Relaxed surfaces of Al2Se2Te (Cc)

Miller indices refer to the conventional cell with roughly a = 12.1 Å, b = 7.0 Å, c = 7.6 Å, beta = 121.1°. A slab's termination, or an adsorbate's site, needn't be the most stable one. Unless it was free, the lattice is the bulk crystal's, which may come from another functional.

A (110) slab (12 Al, 12 Se and 6 Te atoms), relaxed in r2SCAN with the first 13 atoms held:
30
Lattice="7.0251 0 0 -3.2733 6.6878 0 0 0 31.0584" pbc="T T F"
Al 4.982 1.003 11.411
Se 5.019 3.319 12.203
Te 0.591 6.065 12.993
Te 1.541 2.385 14.121
Al 3.877 3.328 14.403
Se 4.051 5.673 15.103
Al 1.74 6.427 15.223
Se 5.1 2.041 16.068
Al 0.365 2.888 16.302
Se 0.468 5.236 16.986
Al -1.864 5.942 17.274
Se 1.446 1.57 18.066
Te 4.044 4.317 18.856
Te 1.282 2.806 7.082
Te 4.89 4.19 8.244
Al 0.345 4.545 8.829
Se 3.866 0.419 9.295
Al 1.732 1.616 9.298
Al 3.793 4.656 10.454
Se 1.611 3.625 10.737
Se 0.264 0.334 11.013
Te 4.972 0.471 20.083
Al 0.325 1.58 20.21
Al -1.863 4.788 21.082
Se 0.185 3.651 21.497
Se 1.487 0.394 21.941
Al 1.876 5.296 22.086
Al 3.74 1.354 22.246
Se 3.7 3.785 22.77
Se 1.367 6.668 23.912

A (201) slab (16 Al, 16 Se and 8 Te atoms), relaxed in r2SCAN with the first 17 atoms held:
40
Lattice="7.0844 0 0 -3.5422 11.7574 0 0 0 28.2405" pbc="T T F"
Al 6.497 1.152 11.346
Se 0.652 3.222 11.787
Te -0.681 10.205 12.09
Al 3.046 2.938 12.362
Se 4.125 5.067 12.843
Al 4.13 9.574 12.999
Se 2.89 11.644 13.44
Te 0.681 6.87 13.744
Al 0.496 11.36 14.016
Se 2.959 1.731 14.497
Al 2.955 6.239 14.653
Se 4.195 8.309 15.094
Te -0.681 3.534 15.397
Al -0.496 8.024 15.669
Se 0.583 10.153 16.15
Al 4.13 2.903 16.306
Se 2.89 4.973 16.747
Te 4.371 8.608 7.188
Se 0.923 10.065 8.262
Al -0.615 8.437 8.518
Te 2.646 5.385 8.642
Al 3.115 9.82 9.131
Se 0.576 0.131 9.589
Al 0.705 4.84 10.094
Se -0.827 6.628 10.195
Te 4.263 1.944 10.385
Al 3.883 6.31 10.729
Se 2.924 8.443 11.226
Te -3.026 11.682 17.187
Al 0.529 4.555 17.388
Se -0.592 6.807 17.769
Al -0.533 11.475 17.894
Se 4.14 1.747 18.418
Al 0.692 8.398 18.951
Al 6.587 1.507 19.103
Se 0.431 3.608 19.511
Te 3.071 7.871 19.462
Al 3.97 10.296 19.498
Se -0.584 10.157 19.927
Se 6.614 0.087 20.971

A (100) slab (12 Al, 12 Se and 6 Te atoms), relaxed in r2SCAN with the first 12 atoms held:
30
Lattice="7.0844 0 0 0 7.4459 0 0 0 29.9255" pbc="T T F"
Se 2.959 1.043 12.352
Se 4.125 4.766 12.352
Te 6.403 2.258 13.96
Te 0.681 5.981 13.96
Al 4.13 1.289 14.494
Al 2.955 5.012 14.494
Se 2.89 2.948 15.808
Se 4.195 6.671 15.808
Al 0.496 2.438 16.197
Al 6.589 6.161 16.197
Se 0.583 0.408 17.574
Se 6.501 4.131 17.574
Se 6.885 7.387 7.525
Te 4.265 2.81 8.655
Te 3.184 6.514 8.792
Al 6.464 1.565 9.2
Al 0.668 6.086 9.313
Se 0.671 3.611 10.174
Al 2.988 3.138 10.841
Al 4.227 6.846 11.059
Se 6.582 7.43 11.082
Te 3.863 0.989 18.939
Al 6.383 0.782 19.579
Al 0.397 4.542 19.756
Te 3.051 4.606 20.022
Al 2.638 2.158 21.014
Se 0.156 2.491 21.028
Se 6.466 6.316 21.084
Al 4.008 6.843 21.061
Se 3.244 0.778 22.804
